Relaxed surfaces of Fe5Ir7 (Cmmm)

Miller indices refer to the conventional cell with roughly a = 5.4 Å, b = 16.0 Å, c = 3.8 Å. A slab's termination, or an adsorbate's site, needn't be the most stable one. Unless it was free, the lattice is the bulk crystal's, which may come from another functional.

A (201) slab (25 Fe and 35 Ir atoms, net moment 12.6 μB), relaxed in r2SCAN:
60
Lattice="9.2049 0 0 4.5802 7.9844 0 0 0 23.1054" pbc="T T F"
Ir 0.805 1.314 7.219
Fe 5.405 1.297 7.199
Fe 3.072 2.618 7.153
Fe 7.682 2.63 7.237
Ir 5.342 3.935 7.234
Fe 9.971 3.941 7.199
Ir 7.713 5.309 7.234
Ir 5.392 6.584 7.21
Fe 9.986 6.623 7.153
Ir 12.245 7.94 7.219
Ir 3.012 5.245 7.251
Ir 7.737 7.982 7.251
Ir 6.107 2.575 9.346
Fe 3.883 3.921 9.348
Ir 8.513 3.968 9.346
Fe 8.452 6.567 9.348
Fe 3.86 1.26 9.363
Ir 8.454 1.296 9.37
Ir 1.665 2.662 9.353
Fe 6.162 5.253 9.35
Fe 10.771 5.263 9.363
Ir 3.809 6.556 9.381
Ir 6.203 7.943 9.381
Ir 10.648 7.864 9.353
Ir 4.585 5.221 11.539
Ir 6.975 6.605 11.539
Fe 2.333 1.221 11.553
Ir 6.923 1.184 11.567
Ir 4.555 2.508 11.553
Ir 9.313 2.569 11.567
Fe 2.347 3.895 11.553
Ir 6.949 3.895 11.553
Ir 9.343 5.281 11.553
Fe 11.565 6.568 11.553
Fe 4.637 7.887 11.553
Fe 9.239 7.887 11.553
Ir 0.885 1.233 13.724
Fe 3.127 2.526 13.742
Ir 5.444 6.493 13.736
Fe 10.038 6.529 13.742
Ir 12.275 7.831 13.724
Fe 5.446 1.222 13.757
Fe 7.736 2.537 13.755
Ir 5.385 3.821 13.76
Fe 10.015 3.868 13.757
Ir 3.028 5.128 13.752
Ir 7.791 5.215 13.76
Ir 7.83 7.91 13.752
Ir 8.506 1.206 15.896
Ir 1.681 2.544 15.854
Ir 6.185 2.481 15.871
Fe 3.927 3.848 15.906
Ir 8.556 3.854 15.871
Fe 6.216 5.159 15.869
Ir 3.889 6.475 15.887
Fe 8.493 6.493 15.906
Ir 6.233 7.834 15.887
Ir 10.742 7.792 15.854
Fe 3.912 1.167 15.952
Fe 10.826 5.171 15.952

A (061) slab (25 Fe and 35 Ir atoms, net moment 15.1 μB), relaxed in r2SCAN:
60
Lattice="5.3919 0 0 2.696 13.7693 0 0 0 23.1514" pbc="T T F"
Fe 1.325 0.773 7.248
Fe 4.067 0.773 7.248
Fe 2.696 3.127 7.184
Fe 2.696 7.623 7.239
Fe 2.696 12.175 7.207
Ir 5.392 3.057 7.257
Ir 1.37 5.325 7.277
Ir 4.022 5.325 7.277
Ir 5.392 7.692 7.311
Ir 4.019 9.974 7.319
Ir 6.764 9.974 7.319
Ir 5.392 12.308 7.351
Ir 2.696 13.722 9.303
Fe 2.696 0.04 9.391
Ir 1.376 2.269 9.36
Ir 4.016 2.269 9.36
Fe 2.696 4.616 9.416
Ir 5.392 4.615 9.416
Fe 2.696 9.197 9.386
Fe 4.047 11.494 9.411
Fe 6.737 11.494 9.411
Ir 1.379 6.943 9.47
Ir 4.013 6.943 9.47
Ir 5.392 9.256 9.479
Ir 2.696 10.685 11.495
Ir 4.064 12.998 11.531
Ir 6.719 12.998 11.531
Fe 2.696 1.554 11.576
Ir 5.392 1.554 11.576
Ir 1.368 3.879 11.62
Ir 4.023 3.879 11.62
Fe 2.696 6.142 11.56
Fe 4.044 8.438 11.576
Fe 6.74 8.438 11.576
Fe 5.392 10.735 11.591
Ir 5.392 6.192 11.656
Fe 1.351 5.383 13.741
Fe 4.041 5.383 13.741
Ir 2.696 7.621 13.672
Ir 4.075 9.934 13.681
Ir 6.709 9.934 13.681
Ir 2.696 12.262 13.735
Fe 5.392 12.261 13.736
Ir 1.376 0.839 13.791
Ir 4.016 0.839 13.791
Fe 2.696 3.068 13.76
Ir 5.392 3.155 13.849
Fe 5.392 7.68 13.765
Ir 2.696 4.569 15.8
Ir 4.068 6.903 15.832
Ir 6.715 6.903 15.832
Ir 2.696 9.185 15.84
Ir 5.392 0.051 15.894
Fe 1.325 2.335 15.903
Fe 4.067 2.335 15.903
Fe 5.392 4.702 15.945
Fe 5.392 9.254 15.912
Ir 4.066 11.552 15.874
Ir 6.718 11.552 15.874
Fe 5.392 13.75 15.967

A (041) slab (40 Fe and 56 Ir atoms, net moment 26.8 μB), relaxed in r2SCAN:
96
Lattice="5.3919 0 0 0 21.8642 0 0 0 25.2313" pbc="T T F"
Fe 1.386 1.558 7.3
Fe 4.006 1.558 7.3
Fe 0 21.135 7.627
Fe 2.696 10.297 7.682
Ir 2.696 21.274 7.732
Ir 0 10.262 7.813
Ir 1.379 8.055 8.151
Ir 4.013 8.055 8.151
Ir 1.319 19.005 8.158
Ir 4.073 19.005 8.158
Fe 2.696 5.722 8.516
Fe 0 16.686 8.537
Ir 0 5.821 8.58
Ir 2.696 16.777 8.588
Ir 1.382 3.511 8.909
Ir 4.01 3.511 8.909
Ir 1.338 14.463 9.022
Ir 4.054 14.463 9.022
Fe 0 12.302 9.199
Ir 2.696 12.181 9.337
Ir 0 1.23 9.366
Fe 2.696 1.293 9.475
Fe 1.325 9.997 9.901
Fe 4.067 9.997 9.901
Fe 1.353 20.912 9.913
Fe 4.039 20.912 9.913
Fe 2.696 7.731 10.326
Fe 0 18.663 10.336
Ir 0 7.786 10.411
Ir 2.696 18.731 10.414
Ir 1.378 5.52 10.833
Ir 4.014 5.52 10.833
Ir 1.317 16.462 10.851
Ir 4.075 16.462 10.851
Ir 0 3.237 11.204
Fe 2.696 3.244 11.227
Fe 0 14.142 11.256
Ir 2.696 14.174 11.271
Ir 1.362 0.946 11.687
Ir 4.03 0.946 11.687
Ir 1.33 11.875 11.665
Ir 4.062 11.875 11.665
Ir 2.696 9.591 12.085
Ir 0 20.529 12.107
Fe 0 9.681 12.175
Fe 2.696 20.618 12.194
Fe 1.351 7.422 12.605
Fe 4.041 7.422 12.605
Fe 1.351 18.357 12.626
Fe 4.041 18.357 12.626
Fe 2.696 5.16 13.037
Ir 0 5.25 13.125
Fe 0 16.098 13.057
Ir 2.696 16.188 13.146
Ir 1.362 2.968 13.544
Ir 4.03 2.968 13.544
Ir 1.33 13.903 13.567
Ir 4.062 13.903 13.567
Ir 0 0.677 14.027
Fe 2.696 0.67 14.004
Fe 0 11.637 13.976
Ir 2.696 11.604 13.96
Ir 1.317 9.316 14.38
Ir 4.075 9.316 14.38
Ir 1.378 20.259 14.398
Ir 4.014 20.259 14.398
Ir 2.696 7.048 14.817
Ir 0 17.992 14.82
Fe 0 7.115 14.895
Fe 2.696 18.048 14.906
Fe 1.353 4.866 15.318
Fe 4.039 4.866 15.318
Fe 1.325 15.781 15.331
Fe 4.067 15.781 15.331
Fe 2.696 2.621 15.756
Ir 0 2.684 15.866
Ir 2.696 13.597 15.894
Fe 0 13.476 16.032
Ir 1.338 11.315 16.209
Ir 4.054 11.315 16.209
Ir 1.382 0.403 16.322
Ir 4.01 0.403 16.322
Ir 2.696 9.001 16.643
Fe 0 9.093 16.694
Ir 0 19.957 16.651
Fe 2.696 20.056 16.715
Ir 1.319 6.774 17.074
Ir 4.073 6.774 17.074
Ir 1.379 17.723 17.081
Ir 4.013 17.723 17.081
Ir 0 15.516 17.419
Ir 2.696 4.504 17.499
Fe 2.696 15.481 17.549
Fe 0 4.644 17.604
Fe 1.386 2.357 17.931
Fe 4.006 2.357 17.931

A (010) slab (20 Fe and 28 Ir atoms, net moment 12.5 μB), relaxed in r2SCAN:
48
Lattice="5.3919 0 0 0 7.4877 0 0 0 30.2505" pbc="T T F"
Fe 0 0 7.294
Ir 2.696 0 7.346
Ir 1.311 1.844 8.575
Ir 4.081 1.844 8.575
Ir 1.311 5.644 8.575
Ir 4.081 5.644 8.575
Fe 0 3.744 9.662
Fe 0 0 9.842
Ir 2.696 0 9.919
Ir 2.696 3.744 9.852
Fe 1.342 1.89 11.149
Fe 4.05 1.89 11.149
Fe 1.342 5.598 11.149
Fe 4.05 5.598 11.149
Ir 0 0 12.388
Ir 0 3.744 12.354
Fe 2.696 0 12.478
Fe 2.696 3.744 12.462
Ir 1.371 1.876 13.745
Ir 4.021 1.876 13.745
Ir 1.371 5.612 13.745
Ir 4.021 5.612 13.745
Ir 0 0 15.129
Fe 2.696 0 15.126
Ir 0 3.744 15.122
Fe 2.696 3.744 15.125
Ir 1.371 1.868 16.506
Ir 4.021 1.868 16.506
Ir 1.371 5.62 16.506
Ir 4.021 5.62 16.506
Fe 2.696 0 17.788
Fe 2.696 3.744 17.772
Ir 0 0 17.896
Ir 0 3.744 17.862
Fe 1.342 1.854 19.102
Fe 4.05 1.854 19.102
Fe 1.342 5.633 19.102
Fe 4.05 5.633 19.102
Ir 2.696 3.744 20.332
Ir 2.696 0 20.399
Fe 0 3.744 20.408
Fe 0 0 20.588
Ir 1.311 1.9 21.675
Ir 4.081 1.9 21.675
Ir 1.311 5.588 21.675
Ir 4.081 5.588 21.675
Ir 2.696 3.744 22.905
Fe 0 3.744 22.957
